Relaxed structures from a DFT study of these cases:
- bulk tetragonal (P4mm) PbTiO3; stress-free
- bulk bcc V; stress-free
- a shorted capacitor of tetragonal (P4mm) PbTiO3 (001) between V(001) electrodes; 16 cation planes thick, ending in TiO2 below and PbO above, bcc V strained to fit the film, abrupt single-domain model

They can include metastable forms, forms that only their symmetry keeps from distorting, and reference structures, such as a clean host or a free molecule. Many lattices were held, and may come from another functional. Learned potentials proposed many of the starting structures, and made any amorphous part.

A periodic stack of film and electrode (24 O, 8 Pb, 8 Ti and 12 V atoms), relaxed in r2SCAN+rVV10 with its third lattice vector free:
52
Lattice="3.8785 0 0 0 3.8785 0 1.9393 1.9393 44.6748" pbc="T T T"
O 3.879 1.939 1.538
O 1.939 3.879 1.538
Ti 1.939 1.939 1.91
O 1.939 1.939 3.67
Pb 3.879 3.879 4.202
O 3.879 1.939 5.781
O 1.939 3.879 5.781
Ti 1.939 1.939 6.149
O 1.939 1.939 7.908
Pb 3.879 3.879 8.428
O 3.879 1.939 10.01
O 1.939 3.879 10.01
Ti 1.939 1.939 10.374
O 1.939 1.939 12.135
Pb 3.879 3.879 12.649
O 3.879 1.939 14.234
O 1.939 3.879 14.234
Ti 1.939 1.939 14.595
O 1.939 1.939 16.356
Pb 3.879 3.879 16.865
O 3.879 1.939 18.45
O 1.939 3.879 18.45
Ti 1.939 1.939 18.809
O 1.939 1.939 20.57
Pb 3.879 3.879 21.068
O 3.879 1.939 22.651
O 1.939 3.879 22.651
Ti 1.939 1.939 23.009
O 1.939 1.939 24.77
Pb 3.879 3.879 25.234
O 3.879 1.939 26.799
O 1.939 3.879 26.799
Ti 1.939 1.939 27.208
O 1.939 1.939 29.092
Pb 3.879 3.879 29.186
V 1.939 1.939 31.072
V 3.879 3.879 31.841
V 3.879 1.939 33.351
V 1.939 3.879 33.351
V 3.879 3.879 34.943
V 1.939 1.939 35.128
V 3.879 1.939 36.723
V 1.939 3.879 36.723
V 1.939 1.939 38.299
V 3.879 3.879 38.384
V 3.879 1.939 39.997
V 1.939 3.879 39.997
O 3.879 1.939 41.887
O 1.939 3.879 41.887
Ti 3.879 3.879 42.323
O 3.879 3.879 44.103
Pb 1.939 1.939 44.643

A periodic stack of film and electrode (24 O, 8 Pb, 8 Ti and 12 V atoms), relaxed in r2SCAN+rVV10 with its third lattice vector free:
52
Lattice="3.8785 0 0 0 3.8785 0 1.9393 1.9393 43.5499" pbc="T T T"
O 3.879 1.939 1.498
O 1.939 3.879 1.498
Ti 1.939 1.939 1.837
O 1.939 1.939 3.611
Pb 3.879 3.879 4.087
O 3.879 1.939 5.682
O 1.939 3.879 5.682
Ti 1.939 1.939 6.02
O 1.939 1.939 7.793
Pb 3.879 3.879 8.251
O 3.879 1.939 9.858
O 1.939 3.879 9.858
Ti 1.939 1.939 10.188
O 1.939 1.939 11.965
Pb 3.879 3.879 12.411
O 3.879 1.939 14.025
O 1.939 3.879 14.025
Ti 1.939 1.939 14.348
O 1.939 1.939 16.13
Pb 3.879 3.879 16.558
O 3.879 1.939 18.178
O 1.939 3.879 18.178
Ti 1.939 1.939 18.49
O 1.939 1.939 20.279
Pb 3.879 3.879 20.685
O 3.879 1.939 22.319
O 1.939 3.879 22.319
Ti 1.939 1.939 22.611
O 1.939 1.939 24.417
Pb 3.879 3.879 24.776
O 3.879 1.939 26.443
O 1.939 3.879 26.443
Ti 1.939 1.939 26.682
O 1.939 1.939 28.516
Pb 3.879 3.879 28.816
O 3.879 1.939 30.574
O 1.939 3.879 30.574
Ti 1.939 1.939 30.678
V 3.879 1.939 32.567
V 1.939 3.879 32.567
V 1.939 1.939 34.094
V 3.879 3.879 34.272
V 3.879 1.939 35.816
V 1.939 3.879 35.816
V 3.879 3.879 37.428
V 1.939 1.939 37.596
V 3.879 1.939 39.21
V 1.939 3.879 39.21
V 1.939 1.939 40.7
V 3.879 3.879 41.275
O 3.879 3.879 43.028
Pb 1.939 1.939 43.489
